Relaxed point defects in La2AlCuO6 (R-3)

Each is one defect in a periodic cell, named by the atoms that it adds and removes. Nearby atoms may have rearranged, and its site needn't be the most stable one. Unless it was free, the lattice is the bulk crystal's, which may come from another functional.

One O vacancy (Al8Cu8La16O47, net moment 0.4 μB), relaxed in r2SCAN:
79
Lattice="-5.4537 -3.1487 -8.7751 5.4537 -3.1487 -8.7751 0 0 26.3253" pbc="T T T"
O -1.229 -5.264 -12.108
O 0.266 -4.682 -9.847
La 2.713 -4.712 -9.804
Al -0.001 -3.143 -8.761
O 1.5 -3.683 -7.721
O -1.175 -4.076 -7.584
O -3.945 -3.618 -7.649
Cu -2.726 -4.688 -6.55
O 1.208 -5.302 -5.47
La 5.413 -3.154 -5.465
La 0.12 -3.149 -5.487
O 2.936 -3.102 -5.467
Al 0.002 -6.286 -4.385
O -3.786 -2.714 -3.587
O -1.225 -2.196 -3.524
O -0.221 -4.775 -3.279
O 1.562 -2.577 -3.279
Cu -5.436 -3.155 -2.216
Cu -0.004 -3.149 -2.205
O 1.221 -4.189 -1.056
O -1.549 -3.684 -1.091
La 2.731 -1.617 -1.071
O 0.271 -1.511 -1.093
O 3.868 -3.747 -1.046
Al -2.735 -4.695 -0.009
Al 2.701 -4.728 0.012
O -1.276 -5.247 1.067
O 2.44 -3.281 1.1
O -3.022 -3.18 1.08
La 0.031 -3.164 1.099
La 5.417 -3.153 1.083
O -1.179 -1.022 1.076
Cu -2.716 -1.579 2.193
La -2.739 -4.689 3.265
O 0.258 -4.688 3.299
La 2.725 -4.689 3.268
O -1.47 -2.614 3.313
O 3.973 -2.508 3.384
O 1.215 -2.099 3.351
Al -0.001 -3.144 4.392
O -1.202 -4.201 5.446
O -3.975 -3.71 5.436
O 1.469 -3.724 5.447
O -0.298 -1.662 5.5
La -2.726 -1.583 5.517
La 2.751 -1.642 5.542
O 1.175 -5.267 7.697
La -5.43 -3.147 7.687
O -2.484 -3.116 7.683
La -0.029 -3.114 7.675
O 2.994 -3.111 7.698
O 1.272 -1.013 7.684
Al 0.013 -6.285 8.794
La 2.722 -4.649 9.781
O -3.94 -2.621 9.846
O 1.513 -2.549 9.833
O -1.26 -2.143 9.844
La -2.716 -4.708 9.866
O -0.284 -4.75 9.852
Cu 0.001 -3.156 10.966
O 1.301 -4.243 12.043
O 3.846 -3.835 11.992
O -1.532 -3.705 12.099
O 0.247 -1.521 12.066
Al -2.708 -4.714 13.181
Al 2.712 -4.58 13.232
O -1.202 -0.999 14.24
O -2.98 -3.195 14.273
O 2.427 -3.197 14.301
La -5.41 -3.148 14.276
La -0.054 -3.123 14.281
Cu -2.734 -1.584 15.36
Cu 2.724 -1.578 15.364
O -1.482 -2.628 16.492
O 3.968 -2.616 16.502
O 1.183 -2.135 16.474
O -0.25 -1.595 18.618
Cu -0.01 -0.011 19.741
O 1.249 -1.017 20.908
